Relaxed structures from a DFT study of these cases:
- an O vacancy near the interface of amorphous Al2O3 on amorphous In3GaZn2O8
- an O vacancy with added 2 H near the interface of amorphous Al2O3 on amorphous In3GaZn2O8

They can include metastable forms and reference structures, such as a clean host or a free molecule. Learned potentials proposed many of the starting structures, and made any amorphous part.

A periodic cell (Al52Ga10H2In30O157Zn20, charge +4), relaxed in r2SCAN:
271
Lattice="11 0 0 0 11 0 0 0 26.1985" pbc="T T T"
O 0.335 10.045 0.225
O 7.548 9.46 0.267
In 8.227 3.506 0.422
O 5.432 7.109 0.379
In 2.556 3.708 0.632
Zn 3.628 0.303 0.747
Zn 6.943 0.232 0.792
O 9.19 5.189 0.978
Ga 5.705 5.267 0.988
O 6.035 3.22 1.124
In 3.436 7.425 1.115
In 9.408 9.1 1.096
O 1.309 7.711 1.17
O 3.845 5.188 1.403
In 0.075 6.007 1.433
Zn 0.064 2.403 1.637
O 9.202 2.215 1.696
O 3.282 9.646 1.725
O 3.313 2.011 1.883
Zn 1.35 9.703 1.963
O 1.042 3.959 2.285
O 5.852 0.11 2.409
O 9.45 7.47 2.404
O 0.877 0.77 2.559
O 8.86 10.518 2.576
O 6.498 5.69 2.685
Zn 8.432 5.731 2.693
In 5.353 2.123 2.755
O 3.978 7.232 3.158
Ga 2.357 1.528 3.445
Zn 4.12 5.154 3.393
Ga 10.335 0.092 3.504
Zn 8.895 2.72 3.517
In 4.294 9.457 3.549
O 0.567 6.491 3.634
O 0.231 9.422 3.618
O 7.18 1.967 3.911
O 9.43 4.51 3.995
Ga 10.192 7.723 4.109
In 7.267 10.698 4.116
O 4.705 3.494 4.193
O 6.151 8.929 4.219
O 3.549 0.357 4.266
In 0.638 4.416 4.327
Zn 2.325 7.094 4.253
In 6.37 6.883 4.544
O 10.071 1.504 4.616
O 2.653 5.271 4.822
O 1.781 2.551 4.875
O 8.514 7.113 4.992
O 2.956 8.686 5.185
Zn 1.188 9.457 5.327
In 6.341 2.862 5.598
O 8.828 10.166 5.566
O 6.82 4.975 5.681
O 10.825 8.097 5.903
Zn 4.312 0.513 6.017
O 6.347 0.511 5.965
In 8.932 5.024 6.02
In 3.174 3.832 6.122
O 0.073 4.785 6.347
O 5.187 6.945 6.299
In 9.152 1.04 6.456
Zn 1.199 1.512 6.463
O 4.559 2.375 6.636
O 8.174 2.959 6.751
In 8.829 8.404 6.782
O 1.327 10.596 6.82
Zn 0.369 6.547 7.036
In 3.844 8.244 7.075
Zn 5.826 5.446 7.313
O 10.692 1.663 7.63
O 9.336 6.458 7.637
O 4.3 10.31 7.609
O 2.133 2.812 7.685
O 1.745 7.757 7.864
O 7.159 8.789 7.984
In 6.409 10.785 7.968
O 4.16 4.712 8.127
Ga 0.884 9.468 8.162
O 8.311 0.579 8.379
In 4 2.562 8.696
In 7.754 2.76 8.821
O 10.14 9.212 8.831
O 5.922 1.679 8.977
In 0.401 3.021 8.955
O 6.812 4.835 8.966
Zn 8.644 5.585 9.197
O 4.314 8.006 9.197
O 9.489 3.841 9.62
Zn 2.246 7.504 9.781
In 6.48 8.083 9.793
O 1.748 9.707 9.8
In 3.857 10.125 9.752
In 9.274 0.024 10.103
O 3.204 1.134 10.079
In 4.82 5.235 10.077
Ga 10.114 8.027 10.316
O 5.976 10.099 10.276
O 1.784 3.634 10.389
O 8.455 7.157 10.406
O 10.767 1.407 10.529
O 0.498 6.881 10.581
Zn 1.408 0.436 10.674
O 4.647 3.269 10.735
O 7.982 1.676 10.896
Zn 6.047 1.903 10.995
O 3.178 6.329 11.063
O 5.941 6.585 11.267
Ga 2.996 2.624 11.505
O 9.706 9.437 11.549
In 9.448 2.92 11.651
In 1.463 5.256 11.723
O 3.619 9.54 11.931
Zn 7.806 6.34 12.079
Zn 5.501 10.342 12.212
O 2.049 1.198 12.403
In 4.342 7.528 12.381
O 10.808 4.187 12.479
O 7.886 4.404 12.496
O 5.418 1.201 12.724
O 3.023 4.015 12.739
O 6.026 8.683 12.966
Ga 9.859 8.783 13.286
O 9.934 1.644 13.517
O 0.629 8.396 13.546
O 8.533 7.436 13.643
In 2.396 9.681 13.602
Ga 0.798 1.488 13.678
O 3.118 7.615 14.047
O 1.231 5.584 14.146
Al 7.947 4.237 14.186
Al 0.041 4.312 14.2
Ga 5.934 1.366 14.415
H 6.748 6.231 14.446
Zn 3.048 4.39 14.506
In 7.126 8.83 14.656
O 1.145 10.989 14.693
O 1.039 2.962 14.754
Al 1.075 7.195 14.791
O 9.344 9.812 14.818
O 7.415 2.66 14.866
O 9.467 4.764 14.917
O 6.961 5.535 15.087
O 6.572 10.784 15.068
In 9.362 0.912 15.379
O 10.448 7.337 15.688
O 3.119 9.528 15.669
O 3.925 5.806 15.818
H 7.421 2.758 15.871
Al 9.022 6.34 15.901
Al 3.607 7.745 15.873
O 5.633 7.666 15.901
O 5.205 1.618 16.098
O 1.925 7.071 16.321
Al 9.901 8.914 16.308
O 2.939 3.63 16.37
Al 5.556 5.856 16.448
Al 1.859 10.579 16.355
Al 1.239 2.722 16.593
O 8.207 8.096 16.552
O 10.435 2.192 16.688
Al 2.256 5.368 16.794
Al 6.27 0.28 16.878
O 2.067 1.211 16.94
O 8.124 0.352 16.963
O 0.603 4.452 16.95
O 0.303 9.773 16.99
Al 4.439 2.915 17.066
O 5.693 4.186 17.139
Al 9.851 3.78 17.347
O 8.839 5.305 17.322
O 8.057 3.003 17.485
Al 6.552 8.175 17.498
O 5.591 9.772 17.452
O 6.553 6.348 17.92
O 3.918 7.752 17.889
Al 7.269 4.542 18.004
O 2.609 10.254 18.199
Al 8.058 1.462 18.352
Al 4.126 9.416 18.38
O 2.589 5.381 18.522
O 6.359 1.06 18.612
O 4.031 2.194 18.582
Al 0.885 9.622 18.744
Al 2.476 1.168 18.81
O 1.35 2.696 18.8
O 9.999 3.498 19.134
Al 2.846 7.019 19.117
O 1.391 7.986 19.237
O 6.833 8.438 19.239
Al 1.256 4.444 19.272
O 10.204 9.098 19.304
O 0.796 0.304 19.517
O 9.281 0.955 19.488
O 0.054 5.709 19.486
Al 10.826 1.94 19.563
Al 7.221 6.734 19.714
O 7.523 4.724 19.767
Al 5.075 1.558 19.925
Al 10.683 7.421 19.939
Al 9.433 5.014 20.014
O 8.94 6.782 20.015
O 4.513 9.393 20.116
Al 9.437 10.342 20.262
O 3.365 0.812 20.441
Al 6.296 9.682 20.463
O 3.517 6.737 20.729
O 5.925 2.834 20.95
O 5.993 6.31 20.914
O 1.877 4.301 20.988
O 7.956 10.001 21.017
O 5.834 0.374 21.112
O 0.398 1.962 21.272
Al 6.143 4.571 21.338
O 1.899 9.779 21.441
Al 0.883 0.236 21.47
Al 3.634 10.282 21.459
O 9.856 4.616 21.668
O 0.107 7.401 21.662
Al 2.941 5.466 21.789
Al 4.917 7.446 21.807
O 10.326 10.48 21.751
O 6.157 8.733 22.043
Al 6.581 1.634 22.236
Al 1.333 3.087 22.163
O 4.375 4.533 22.293
Al 1.627 8.167 22.411
Al 0.084 5.765 22.594
O 3.54 8.473 22.594
O 8.197 2.311 22.692
Al 7.588 9.551 22.686
O 7.177 4.84 22.824
O 1.871 6.339 22.874
O 2.725 2.379 23.008
Al 8.822 4.119 23.028
O 4.024 10.955 23.163
O 1.01 0.408 23.371
O 0.64 4.078 23.386
Al 10.434 10.023 23.443
O 7.044 0.076 23.495
Al 4.145 3.278 23.505
O 8.988 8.897 23.513
O 5.577 2.252 23.644
O 5.053 6.723 23.569
Al 2.648 0.799 23.827
O 9.74 5.864 23.788
O 0.717 8.826 23.878
Al 6.469 5.814 24.147
Al 4.078 8.075 24.235
Al 8.589 1.548 24.271
Al 5.42 10.908 24.291
Al 9.193 7.365 24.454
O 9.856 0.344 24.59
O 9.357 3.337 24.637
O 7.467 7.142 24.801
O 5.348 9.197 24.821
Al 0.075 3.828 25.016
O 3.997 3.343 25.274
Al 0.548 0.578 25.396
O 2.768 8.014 25.353
O 2.365 0.496 25.498
O 6.431 4.63 25.463
O 7.452 1.792 25.627
Al 5.686 2.59 25.57
Al 0.972 8.39 25.641
O 5.186 0.78 25.827
O 10.227 7.741 25.818
Al 6.5 8.257 25.807
O 0.541 2.311 25.879
O 1.002 4.955 25.996

A periodic cell (Al52Ga10H2In30O157Zn20, charge +4), relaxed in r2SCAN:
271
Lattice="11 0 0 0 11 0 0 0 26.1985" pbc="T T T"
O 0.339 10.036 0.233
O 7.546 9.457 0.283
In 8.236 3.496 0.42
O 5.447 7.105 0.41
In 2.557 3.698 0.631
Zn 3.626 0.292 0.737
Zn 6.925 0.231 0.773
Ga 5.719 5.26 0.995
O 6.028 3.219 1.126
O 9.2 5.151 1.054
In 3.44 7.412 1.121
In 9.411 9.089 1.093
O 1.308 7.697 1.193
O 3.85 5.181 1.403
In 0.086 5.983 1.451
Zn 0.071 2.394 1.636
O 9.208 2.211 1.707
O 3.29 9.635 1.725
O 3.323 2.001 1.885
Zn 1.354 9.691 1.965
O 1.054 3.94 2.311
O 5.86 0.102 2.416
O 9.463 7.456 2.412
O 0.881 0.745 2.556
O 8.882 10.496 2.588
O 6.513 5.667 2.705
Zn 8.45 5.718 2.75
In 5.359 2.118 2.752
O 3.984 7.22 3.169
Ga 2.355 1.508 3.432
Zn 4.114 5.153 3.379
Ga 10.353 0.068 3.519
Zn 8.93 2.715 3.526
In 4.315 9.454 3.537
O 0.25 9.397 3.639
O 0.564 6.451 3.676
O 7.198 1.973 3.883
O 9.492 4.482 4.102
Ga 10.203 7.705 4.108
In 7.298 10.684 4.1
O 4.711 3.501 4.201
O 6.166 8.918 4.217
O 3.548 0.342 4.263
Zn 2.327 7.083 4.253
In 0.664 4.379 4.38
In 6.365 6.869 4.54
O 10.092 1.492 4.615
O 2.637 5.257 4.832
O 1.796 2.526 4.872
O 8.518 7.078 4.987
O 2.96 8.679 5.186
Zn 1.185 9.42 5.357
In 6.407 2.831 5.592
O 8.873 10.162 5.564
O 6.834 4.947 5.676
O 6.376 0.476 5.924
O 10.824 8.047 5.912
Zn 4.35 0.478 5.99
In 3.29 3.78 6.03
In 8.925 5.005 6.089
O 5.19 6.92 6.295
In 9.243 1.02 6.485
Zn 1.268 1.461 6.489
O 4.645 2.326 6.619
O 0.124 4.706 6.586
O 8.212 2.935 6.767
In 8.834 8.384 6.751
O 1.257 10.563 6.849
Zn 0.352 6.559 7.104
In 3.844 8.233 7.063
Zn 5.861 5.428 7.307
O 10.751 1.752 7.626
O 2.232 2.805 7.599
O 4.321 10.3 7.6
O 9.305 6.442 7.671
O 1.734 7.759 7.875
O 7.152 8.771 7.899
In 6.437 10.774 7.923
O 4.171 4.679 8.053
Ga 0.868 9.459 8.223
O 8.336 0.547 8.372
In 0.433 3.448 8.535
In 4.051 2.522 8.653
In 7.798 2.741 8.846
O 10.128 9.182 8.896
O 5.954 1.639 8.983
O 6.816 4.8 8.961
O 4.326 7.99 9.155
Zn 8.62 5.577 9.282
O 9.553 3.853 9.57
In 6.459 8.022 9.672
Zn 2.202 7.55 9.802
O 1.806 9.661 9.823
In 3.915 10.113 9.768
O 3.232 1.116 10.02
In 4.701 5.247 9.989
In 9.155 10.904 10.141
O 1.649 3.669 10.301
O 6.066 10.042 10.252
O 8.388 7.172 10.437
Ga 10.063 8.005 10.382
O 10.725 1.132 10.521
Zn 1.452 0.452 10.615
O 0.447 6.865 10.56
O 4.631 3.28 10.703
O 7.997 1.776 10.883
Zn 6.008 1.804 10.974
O 3.112 6.335 11.01
O 5.873 6.546 11.151
Ga 2.931 2.701 11.412
In 9.771 2.694 11.498
O 9.611 9.355 11.648
In 1.38 5.278 11.704
O 3.739 9.484 11.937
H 6.87 4.433 12.062
Zn 7.619 6.866 12.239
Zn 5.643 10.204 12.221
O 2.042 1.31 12.321
In 4.374 7.446 12.335
O 10.677 4.236 12.433
O 7.565 4.784 12.629
O 5.448 1.063 12.666
O 2.977 4.092 12.664
O 6.263 8.481 12.885
Ga 9.901 8.846 13.416
O 10.045 1.604 13.45
O 0.658 8.356 13.608
In 2.498 9.558 13.632
Ga 0.874 1.437 13.699
O 8.601 7.424 13.882
O 3.29 7.576 14.033
O 1.129 5.588 14.127
Al 10.961 4.285 14.154
Ga 6.013 1.394 14.346
Al 7.848 4.166 14.261
O 7.515 2.495 14.494
Zn 2.874 4.201 14.472
H 6.601 6.116 14.494
O 1.304 10.939 14.624
O 1.052 2.986 14.72
In 7.104 8.837 14.746
O 9.398 4.765 14.837
Al 0.932 7.147 14.891
O 9.352 9.909 14.864
O 6.48 10.75 15.039
O 6.922 5.508 15.176
In 9.15 1.118 15.288
O 3.149 9.469 15.704
Al 8.946 6.385 15.793
O 10.397 7.386 15.795
O 3.939 5.809 15.914
Al 3.63 7.7 15.89
O 5.643 7.668 15.942
O 5.228 1.661 16.032
O 2.946 3.615 16.343
O 1.927 7.05 16.304
Al 1.89 10.559 16.336
Al 9.857 8.999 16.38
Al 5.555 5.862 16.543
O 10.395 2.26 16.608
Al 1.21 2.723 16.609
O 8.169 8.201 16.608
Al 6.229 0.31 16.849
Al 2.312 5.359 16.805
O 8.074 0.393 16.927
O 2.043 1.204 16.893
Al 4.474 2.924 17.038
O 0.623 4.462 16.987
O 0.332 9.792 16.983
O 5.703 4.197 17.227
O 8.816 5.334 17.247
Al 9.829 3.811 17.365
Al 6.547 8.211 17.539
O 5.577 9.794 17.462
O 8.136 3.042 17.672
O 3.905 7.753 17.918
Al 7.296 4.556 18.035
O 6.564 6.381 17.977
O 2.62 10.287 18.196
Al 8.033 1.456 18.351
Al 4.119 9.421 18.388
O 4.037 2.177 18.534
O 2.55 5.383 18.543
O 6.34 1.05 18.623
Al 0.886 9.652 18.727
Al 2.486 1.174 18.774
O 1.364 2.67 18.756
Al 2.813 7.023 19.127
O 10.157 3.591 19.164
Al 1.131 4.45 19.2
O 1.393 8.042 19.266
O 6.826 8.475 19.275
O 10.182 9.137 19.271
O 0.796 0.303 19.528
O 9.291 0.987 19.474
O 0.028 5.808 19.472
Al 10.848 1.947 19.561
Al 7.22 6.77 19.746
O 7.561 4.773 19.801
Al 5.068 1.582 19.906
Al 9.441 5.085 20.043
Al 10.672 7.486 19.958
O 8.928 6.849 20.087
O 4.506 9.422 20.127
Al 9.432 10.375 20.257
O 3.358 0.859 20.43
Al 6.284 9.717 20.477
O 3.506 6.758 20.732
O 5.93 2.857 20.934
O 5.985 6.329 20.934
O 1.813 4.32 20.953
O 7.947 10.066 21.028
O 5.795 0.399 21.137
O 0.393 1.96 21.276
Al 6.149 4.592 21.335
Al 3.654 10.351 21.445
Al 0.884 0.24 21.468
O 1.931 9.814 21.48
O 9.864 4.636 21.681
Al 2.914 5.461 21.744
O 0.114 7.437 21.68
O 10.334 10.469 21.746
Al 4.904 7.459 21.821
Al 1.325 3.105 22.143
O 6.155 8.755 22.056
Al 6.567 1.666 22.23
O 4.352 4.541 22.273
Al 1.648 8.178 22.419
Al 0.093 5.779 22.597
O 3.538 8.459 22.626
O 8.195 2.313 22.693
Al 7.593 9.568 22.686
O 7.181 4.841 22.83
O 1.872 6.332 22.868
O 2.714 2.383 23.001
Al 8.828 4.119 23.03
O 4.022 10.967 23.172
O 0.99 0.414 23.393
O 0.641 4.075 23.391
Al 10.442 10.02 23.441
O 7.047 0.085 23.518
Al 4.129 3.294 23.494
O 8.988 8.9 23.512
O 5.576 2.285 23.642
O 5.068 6.719 23.591
Al 2.638 0.806 23.826
O 9.751 5.868 23.801
O 0.725 8.828 23.894
Al 6.483 5.813 24.153
Al 8.565 1.522 24.263
Al 4.078 8.057 24.253
Al 5.416 10.893 24.294
Al 9.199 7.371 24.451
O 9.841 0.33 24.598
O 9.353 3.336 24.645
O 7.479 7.14 24.819
O 5.339 9.191 24.845
Al 0.076 3.816 25.013
O 3.991 3.352 25.271
Al 0.543 0.569 25.387
O 2.766 7.991 25.373
O 2.363 0.495 25.5
O 6.446 4.63 25.474
O 7.446 1.792 25.633
Al 5.683 2.599 25.559
Al 0.971 8.38 25.649
O 5.184 0.783 25.823
O 10.227 7.732 25.826
Al 6.503 8.252 25.817
O 0.539 2.302 25.884
O 0.997 4.939 26.01

A periodic cell (Al52Ga10H2In30O157Zn20, charge +4), relaxed in r2SCAN:
271
Lattice="11 0 0 0 11 0 0 0 26.1985" pbc="T T T"
O 0.329 10.038 0.221
O 7.538 9.454 0.266
In 8.221 3.502 0.406
O 5.428 7.101 0.386
In 2.548 3.7 0.618
Zn 3.624 0.295 0.735
Zn 6.93 0.231 0.771
O 9.181 5.179 0.984
Ga 5.701 5.257 0.982
O 6.023 3.214 1.116
In 3.429 7.412 1.112
In 9.402 9.094 1.086
O 1.302 7.705 1.176
O 3.838 5.178 1.397
In 0.068 5.998 1.423
Zn 0.059 2.396 1.624
O 9.196 2.212 1.682
O 3.28 9.638 1.715
O 3.313 2.005 1.874
Zn 1.346 9.699 1.955
O 1.037 3.949 2.282
O 5.852 0.103 2.401
O 9.444 7.465 2.4
O 0.874 0.759 2.548
O 8.863 10.511 2.569
In 5.35 2.118 2.745
O 6.493 5.677 2.685
Zn 8.43 5.722 2.697
O 3.979 7.226 3.154
Ga 2.353 1.517 3.428
Zn 4.117 5.15 3.382
Ga 10.335 0.084 3.5
Zn 8.897 2.723 3.499
In 4.3 9.451 3.531
O 0.564 6.48 3.632
O 0.234 9.414 3.618
O 7.181 1.968 3.893
O 9.436 4.504 4.006
Ga 10.196 7.716 4.096
In 7.275 10.691 4.095
O 4.701 3.49 4.194
Zn 2.321 7.088 4.24
O 6.152 8.925 4.217
O 3.546 0.347 4.252
In 0.637 4.407 4.329
In 6.372 6.877 4.532
O 10.074 1.509 4.597
O 2.649 5.265 4.814
O 1.786 2.541 4.862
O 8.519 7.104 4.986
O 2.955 8.68 5.175
Zn 1.188 9.451 5.324
O 8.847 10.169 5.547
In 6.355 2.854 5.587
O 6.83 4.965 5.664
O 6.362 0.506 5.942
O 10.832 8.082 5.897
Zn 4.323 0.493 5.993
In 8.937 5.019 6.031
In 3.204 3.804 6.076
O 5.195 6.928 6.292
In 9.157 1.046 6.436
Zn 1.209 1.502 6.446
O 0.08 4.768 6.373
O 4.576 2.347 6.622
O 8.176 2.959 6.753
In 8.843 8.396 6.754
O 1.322 10.591 6.819
Zn 0.366 6.541 7.043
In 3.847 8.232 7.053
Zn 5.862 5.437 7.301
O 10.694 1.699 7.591
O 4.315 10.297 7.589
O 2.158 2.807 7.662
O 9.33 6.453 7.652
O 1.744 7.754 7.864
O 7.166 8.794 7.92
In 6.424 10.789 7.938
O 4.177 4.683 8.08
Ga 0.894 9.467 8.167
O 8.32 0.586 8.366
In 4.019 2.546 8.674
In 7.789 2.78 8.833
O 10.151 9.217 8.844
In 0.421 3.09 8.873
O 5.948 1.688 8.96
O 6.831 4.837 8.964
O 4.334 7.982 9.163
Zn 8.66 5.606 9.254
O 9.526 3.853 9.636
In 6.486 8.061 9.705
In 3.88 10.111 9.732
Zn 2.229 7.521 9.783
O 1.774 9.701 9.799
In 4.758 5.25 10.01
In 9.304 0.003 10.056
O 3.261 1.13 10.056
O 6.003 10.085 10.227
O 10.821 1.372 10.434
O 1.752 3.672 10.39
O 8.44 7.213 10.422
Ga 10.109 8.056 10.356
O 0.485 6.904 10.598
Zn 1.48 0.45 10.676
O 4.673 3.294 10.761
O 8.011 1.73 10.893
Zn 6.022 1.79 10.936
O 3.153 6.329 11.03
O 5.938 6.555 11.183
Ga 3.001 2.708 11.507
In 9.653 2.752 11.621
O 9.784 9.501 11.564
In 1.404 5.293 11.738
O 3.663 9.494 11.916
H 6.904 4.327 12.22
Zn 7.682 6.742 12.216
Zn 5.548 10.26 12.182
In 4.41 7.484 12.325
O 2.077 1.294 12.358
O 10.703 4.244 12.492
O 5.437 1.113 12.666
O 7.675 4.668 12.692
O 2.97 4.096 12.755
O 6.175 8.602 12.873
Ga 9.903 8.942 13.342
O 10.039 1.54 13.434
In 2.457 9.511 13.627
Ga 0.889 1.444 13.712
O 8.621 7.595 13.656
O 0.625 8.359 13.668
O 3.318 7.549 14.027
Al 0.02 4.272 14.213
O 1.157 5.602 14.168
Ga 6.134 1.358 14.288
Al 7.862 4.236 14.425
Zn 3.13 4.7 14.455
O 7.494 2.524 14.628
O 1.274 10.92 14.628
In 7.088 8.765 14.695
O 1.018 2.934 14.769
Al 0.833 7.136 14.943
O 9.351 9.931 14.861
O 9.486 4.645 15.015
O 6.445 10.754 15.107
In 9.239 1.105 15.331
O 7.193 5.6 15.351
O 3.14 9.467 15.695
O 4.005 5.795 15.846
O 10.292 7.327 15.818
H 4.146 1.136 15.903
Al 3.642 7.7 15.884
O 5.612 7.709 15.948
O 4.992 1.629 16
Al 8.851 6.284 15.993
O 1.931 7.019 16.29
Al 1.856 10.527 16.329
O 2.926 3.664 16.361
Al 5.703 5.867 16.372
Al 9.806 8.983 16.357
Al 1.263 2.7 16.604
O 8.121 8.221 16.614
O 10.455 2.167 16.715
O 2.18 1.186 16.831
Al 2.25 5.334 16.831
Al 6.309 0.23 16.903
O 8.122 0.358 16.952
O 0.615 4.436 17.009
O 0.307 9.756 16.974
Al 4.408 3.054 17.124
O 5.736 4.179 17.149
Al 9.866 3.781 17.363
O 8.911 5.333 17.485
Al 6.502 8.19 17.542
O 5.543 9.795 17.513
O 8.158 3.036 17.615
O 3.881 7.737 17.914
Al 7.303 4.543 18.028
O 6.566 6.359 17.952
O 2.595 10.262 18.194
Al 8.064 1.47 18.344
Al 4.085 9.391 18.422
O 6.344 1.11 18.548
O 4.037 2.203 18.568
O 2.547 5.356 18.551
O 1.386 2.627 18.729
Al 0.862 9.623 18.728
Al 2.502 1.141 18.789
Al 2.802 6.996 19.13
O 10.181 3.552 19.173
Al 1.124 4.41 19.215
O 1.38 8.014 19.256
O 6.799 8.448 19.272
O 10.172 9.118 19.281
O 0.789 0.279 19.515
O 9.276 0.97 19.496
Al 10.855 1.91 19.54
O 0.045 5.783 19.498
Al 7.206 6.745 19.729
O 7.527 4.731 19.804
Al 5.082 1.564 19.908
Al 9.432 5.063 19.999
Al 10.654 7.46 19.959
O 8.914 6.822 20.066
O 4.491 9.369 20.154
Al 9.418 10.351 20.267
O 3.388 0.795 20.413
Al 6.278 9.672 20.493
O 3.494 6.735 20.731
O 5.92 2.836 20.938
O 1.825 4.28 20.945
O 5.974 6.314 20.923
O 7.949 9.984 21.031
O 5.859 0.384 21.078
O 0.403 1.94 21.256
Al 6.153 4.575 21.32
Al 0.863 0.223 21.477
O 1.889 9.784 21.462
Al 3.614 10.276 21.463
O 9.841 4.633 21.657
Al 2.905 5.436 21.743
O 0.081 7.432 21.683
Al 4.889 7.439 21.81
O 10.31 10.469 21.757
Al 1.319 3.082 22.142
O 6.135 8.733 22.072
Al 6.578 1.639 22.223
O 4.349 4.528 22.268
Al 1.617 8.157 22.418
Al 0.066 5.764 22.576
O 3.518 8.46 22.611
O 8.195 2.305 22.683
Al 7.581 9.538 22.697
O 7.168 4.831 22.823
O 1.849 6.316 22.846
O 2.714 2.372 22.99
Al 8.818 4.116 23.016
O 4.021 10.957 23.151
O 0.995 0.408 23.38
O 0.622 4.061 23.372
Al 10.421 10.007 23.448
O 7.034 0.071 23.493
Al 4.132 3.279 23.484
O 8.978 8.886 23.528
O 5.57 2.258 23.63
O 5.043 6.71 23.577
Al 2.64 0.799 23.819
O 9.736 5.85 23.793
O 0.713 8.823 23.889
Al 6.462 5.806 24.14
Al 4.069 8.058 24.242
Al 8.579 1.539 24.262
Al 5.412 10.895 24.284
Al 9.186 7.349 24.457
O 9.842 0.333 24.591
O 9.346 3.328 24.632
O 7.46 7.131 24.805
O 5.332 9.189 24.83
Al 0.067 3.82 25.002
O 3.985 3.34 25.258
Al 0.542 0.57 25.38
O 2.757 7.991 25.357
O 2.362 0.488 25.49
O 6.426 4.622 25.459
O 7.441 1.787 25.619
Al 5.676 2.589 25.553
Al 0.965 8.38 25.643
O 5.178 0.777 25.814
O 10.223 7.725 25.822
Al 6.491 8.248 25.807
O 0.538 2.304 25.869
O 0.992 4.946 25.988
